Relaxed structures: Fm-3m HfB12(111) on P63mc BeO(10-10)

1 cell of HfB12(111) on 2 of BeO(10-10), with [1-10] along [1-21-3]; the film is strained by +3.3% and −3.2% in the plane and +0.2% along its normal. The learned potential PET-MAD placed the film on the substrate, for up to three pairs of terminations. DFT then relaxed up to 6 Å on each side of the interface, with the rest of the substrate held and the rest of the film rigid, and the same atoms of each slab alone.

The interface (36 B, 28 Be, 3 Hf and 28 O atoms), relaxed in r2SCAN+rVV10:
95
Lattice="2.6887 4.3662 0 -2.6887 4.3662 0 0 0 40.96" pbc="T T F"
O -0.001 2.743 6.574
O -0.001 7.109 6.574
Be -0.002 4.226 6.796
Be -0.002 8.592 6.796
Be -1.345 2.197 7.208
Be 1.344 2.197 7.208
O -1.346 4.905 7.273
O 1.342 4.905 7.273
O -1.345 2.722 8.866
O 1.343 2.722 8.866
Be -1.344 4.351 8.897
Be 1.344 4.351 8.897
O 0 0.537 9.624
Be -0.001 2.193 9.618
O 0 4.903 9.624
Be 0 6.559 9.618
Be 0 0 11.179
O 0 2.716 11.179
Be 0 4.366 11.179
O 0 7.082 11.179
Be -1.344 2.183 11.955
Be 1.344 2.183 11.955
O -1.344 4.899 11.955
O 1.344 4.899 11.955
O -1.344 2.716 13.507
O 1.344 2.716 13.507
Be -1.344 4.366 13.507
Be 1.344 4.366 13.507
O 0 0.533 14.284
Be 0 2.183 14.284
O 0 4.899 14.284
Be 0 6.549 14.284
Be 0 0 15.836
O 0 2.716 15.836
Be 0 4.366 15.836
O 0 7.082 15.836
Be -1.344 2.183 16.612
Be 1.344 2.183 16.612
O -1.344 4.899 16.612
O 1.344 4.899 16.612
O -1.349 2.719 18.152
O 1.355 2.717 18.151
Be -1.346 4.366 18.173
Be 1.349 4.365 18.17
Be 0.004 2.166 18.887
O 0.003 4.925 18.941
O -0.001 0.516 18.975
Be 0.003 6.568 18.964
O 0.012 2.738 20.357
Be 0.013 4.381 20.463
O 0.004 7.09 20.566
Be -0.005 8.71 20.582
Be -1.229 2.239 21.288
Be 1.252 2.208 21.304
O -1.324 4.882 21.306
O 1.332 4.951 21.33
B -0.922 4.382 22.771
B 0.859 4.577 22.825
B 0.193 2.971 22.887
Hf -0.189 6.855 23.864
B -1.841 4.848 24.183
B 1.732 4.991 24.227
B 0.059 2.064 24.281
B -0.956 2.469 25.673
B -1.854 3.877 25.677
B 1.731 3.921 25.737
B -0.939 5.372 25.674
B 0.778 5.38 25.701
B 0.84 2.513 25.773
B 1.738 5.825 27.141
B 0.877 1.467 27.162
B 2.671 4.342 27.161
Hf -0.016 3.863 27.836
B -0.923 6.276 28.518
B 0.894 6.284 28.521
B -0.022 7.775 28.518
B -0.867 2.407 29.965
B 0.841 2.406 29.966
B -1.804 3.892 29.958
B 1.773 3.896 29.964
B -0.912 5.284 29.963
B 0.885 5.289 29.969
B -0.016 5.74 31.406
B -0.911 7.25 31.421
B 0.886 7.245 31.419
Hf -0.016 0.972 31.926
B -0.012 4.756 32.74
B -0.965 3.312 32.846
B 0.944 3.316 32.849
B -1.069 4.781 34.071
B 1.047 4.78 34.07
B -0.863 1.94 34.174
B 0.835 1.939 34.176
B -1.828 3.307 34.465
B 1.807 3.308 34.467

The strained slab of Fm-3m HfB12(111) alone (36 B and 3 Hf atoms), relaxed in r2SCAN+rVV10:
39
Lattice="2.6887 4.3662 0 -2.6887 4.3662 0 0 0 25.6" pbc="T T F"
B -0.022 3.055 7.072
B -0.813 4.448 7.069
B 0.79 4.441 7.075
Hf -0.007 6.764 7.864
B -0.014 2.002 8.312
B -1.816 4.896 8.323
B 1.795 4.89 8.323
B -0.916 2.461 9.767
B 0.896 2.46 9.763
B -1.803 3.871 9.781
B 1.783 3.869 9.778
B -0.867 5.346 9.782
B 0.849 5.346 9.784
B 0.898 1.46 11.223
B 1.772 5.831 11.226
B -0.014 8.694 11.233
Hf -0.009 3.855 11.908
B -0.916 6.268 12.59
B 0.901 6.277 12.593
B -0.015 7.767 12.589
B -0.86 2.399 14.037
B 0.849 2.398 14.038
B -1.797 3.884 14.03
B 1.78 3.888 14.036
B -0.905 5.276 14.035
B 0.892 5.281 14.041
B -0.009 5.732 15.478
B -0.903 7.242 15.493
B 0.893 7.237 15.491
Hf -0.009 0.964 15.998
B -0.005 4.749 16.812
B -0.958 3.304 16.918
B 0.951 3.308 16.921
B -1.062 4.773 18.142
B 1.054 4.773 18.142
B -0.856 1.932 18.246
B 0.842 1.931 18.248
B -1.821 3.299 18.537
B 1.814 3.3 18.539

The strained slab of Fm-3m HfB12(111) alone (36 B and 3 Hf atoms), relaxed in r2SCAN+rVV10:
39
Lattice="2.6887 4.3662 0 -2.6887 4.3662 0 0 0 25.6" pbc="T T F"
B -1.848 4.566 7.127
B 1.861 4.601 7.13
B -0.815 6.042 7.305
B 0.809 6.021 7.3
B -0.937 3.11 7.397
B 0.941 3.112 7.417
B -0.929 4.715 8.678
B 0.932 4.694 8.675
B -0.009 3.257 8.827
Hf -0.008 7.167 9.471
B -0.009 2.281 10.14
B 1.793 5.146 10.105
B -1.789 5.157 10.107
B 0.899 2.749 11.559
B -0.901 2.753 11.565
B -1.789 4.146 11.57
B 1.791 4.141 11.564
B -0.853 5.631 11.566
B 0.856 5.63 11.567
B -0.006 0.264 13.01
B -0.909 1.764 13.012
B 0.908 1.756 13.009
Hf -0.002 4.176 13.696
B -0.905 6.566 14.371
B 0.905 6.572 14.374
B -0.005 8.068 14.365
B -0.856 2.693 15.812
B 0.862 2.695 15.812
B -1.794 4.166 15.813
B 1.794 4.171 15.818
B -0.905 5.57 15.823
B 0.905 5.574 15.828
B -1.803 3.151 17.282
B 1.807 3.161 17.287
B -0.005 6.038 17.29
Hf 0.009 1.277 17.637
B -0.801 3.586 18.538
B 0.798 3.597 18.535
B -0.013 4.978 18.53
